Relaxed structures: Pm-3m NbIr3(110) on I4/m Hf5Te4(100)

2 cells of NbIr3(110) on 1 of Hf5Te4(100), with [001] along [001]; the film is strained by −2.9% and −3.0% in the plane and +1.9% along its normal. The learned potential PET-MAD placed the film on the substrate, for up to three pairs of terminations. DFT then relaxed up to 6 Å on each side of the interface, with the rest of the substrate held and the rest of the film rigid, and the same atoms of each slab alone.

The interface (15 Hf, 30 Ir, 10 Nb and 12 Te atoms), relaxed in r2SCAN+rVV10:
67
Lattice="3.7734 0 0 0 10.664 0 0 0 43.2" pbc="T T F"
Te 0.001 0.591 6.787
Hf 1.885 9.455 8.033
Hf 1.886 1.829 8.617
Te 0.001 7.634 9.248
Hf 3.771 0.004 9.928
Te 0 3.125 10.374
Hf 1.888 8.607 11.276
Hf 1.888 1.445 11.883
Te 1.887 5.873 12.183
Te 0 10.116 12.911
Hf 0 3.924 13.178
Hf 0 7.357 13.796
Te 1.887 2.293 14.655
Hf 1.887 5.332 15.204
Te 1.887 8.371 15.752
Hf 0 3.307 16.612
Hf 0 6.74 17.229
Te 0 0.548 17.496
Te 1.887 4.779 18.223
Hf 1.887 9.22 18.429
Hf 1.887 2.043 19.191
Te 0 7.657 19.96
Hf 0.001 0.012 20.531
Te 0.002 3.542 21.167
Hf 1.89 1.733 22.487
Hf 1.892 6.438 22.531
Te 1.889 9.425 22.46
Ir 0.004 0.254 23.835
Ir 0.004 2.951 23.938
Ir 0.004 5.559 24.004
Ir 0.004 8.192 23.956
Ir 1.89 1.549 25.297
Nb 1.891 4.237 25.344
Ir 1.891 6.904 25.352
Nb 1.891 9.563 25.445
Ir 0.004 2.89 26.726
Ir 0.004 0.23 26.757
Ir 0.004 5.563 26.809
Ir 0.004 8.229 26.774
Nb 1.891 1.566 28.144
Ir 1.891 4.216 28.157
Nb 1.891 6.878 28.164
Ir 1.891 9.559 28.152
Ir 0.004 0.218 29.562
Ir 0.004 2.884 29.558
Ir 0.004 5.55 29.562
Ir 0.004 8.216 29.558
Ir 1.89 1.551 30.961
Nb 1.891 4.216 30.961
Ir 1.89 6.883 30.961
Nb 1.891 9.548 30.961
Ir 0.004 0.212 32.354
Ir 0.004 2.888 32.357
Ir 0.004 5.544 32.354
Ir 0.004 8.22 32.357
Nb 1.893 1.551 33.75
Ir 1.889 4.215 33.79
Nb 1.893 6.883 33.75
Ir 1.889 9.547 33.79
Ir 0.004 0.208 35.206
Ir 0.004 2.89 35.205
Ir 0.004 5.54 35.206
Ir 0.004 8.222 35.205
Ir 1.892 1.547 36.42
Ir 1.892 6.879 36.42
Nb 1.893 4.219 36.459
Nb 1.893 9.551 36.459

The slab of I4/m Hf5Te4(100) alone (15 Hf and 12 Te atoms), relaxed in r2SCAN+rVV10:
27
Lattice="3.7734 0 0 0 10.664 0 0 0 30.24" pbc="T T F"
Te 0.001 0.591 6.7
Hf 1.885 9.455 7.946
Hf 1.886 1.829 8.529
Te 0.001 7.634 9.161
Hf 3.771 0.004 9.841
Te 0 3.125 10.287
Hf 1.888 8.607 11.189
Hf 1.888 1.445 11.796
Te 1.887 5.873 12.096
Te 0 10.116 12.823
Hf 0 3.924 13.091
Hf 0 7.357 13.708
Te 1.887 2.293 14.568
Hf 1.887 5.332 15.116
Te 1.887 8.371 15.664
Hf 0 3.307 16.524
Hf 0 6.74 17.141
Te 0 0.548 17.409
Te 1.887 4.786 18.137
Hf 1.886 9.206 18.442
Hf 1.887 2.064 19.024
Te 3.773 7.542 19.928
Hf 3.773 10.637 20.395
Te 0 3.028 21.045
Hf 1.886 8.809 21.686
Hf 1.887 1.212 22.286
Te 3.773 10.079 23.496

The strained slab of Pm-3m NbIr3(110) alone (30 Ir and 10 Nb atoms), relaxed in r2SCAN+rVV10:
40
Lattice="3.7734 0 0 0 10.664 0 0 0 25.6" pbc="T T F"
Ir 0.005 0.189 6.59
Ir 0.005 2.884 6.59
Ir 0.005 5.521 6.59
Ir 0.005 8.216 6.59
Nb 1.891 4.202 7.832
Nb 1.891 9.534 7.832
Ir 1.891 1.536 7.906
Ir 1.891 6.868 7.906
Ir 0.005 0.206 9.325
Ir 0.005 2.866 9.325
Ir 0.005 5.538 9.325
Ir 0.005 8.198 9.325
Nb 1.891 1.536 10.665
Ir 1.891 4.202 10.7
Nb 1.891 6.868 10.665
Ir 1.891 9.534 10.7
Ir 0.004 0.202 12.083
Ir 0.005 2.869 12.079
Ir 0.004 5.534 12.083
Ir 0.005 8.201 12.079
Ir 1.891 1.536 13.482
Nb 1.892 4.201 13.482
Ir 1.891 6.867 13.482
Nb 1.892 9.533 13.482
Ir 0.005 0.196 14.875
Ir 0.004 2.872 14.878
Ir 0.005 5.528 14.875
Ir 0.004 8.204 14.878
Nb 1.893 1.535 16.271
Ir 1.89 4.2 16.311
Nb 1.893 6.867 16.271
Ir 1.89 9.532 16.311
Ir 0.005 0.193 17.727
Ir 0.004 2.874 17.726
Ir 0.005 5.525 17.727
Ir 0.004 8.206 17.726
Ir 1.892 1.531 18.941
Ir 1.892 6.863 18.941
Nb 1.894 4.203 18.98
Nb 1.894 9.535 18.98
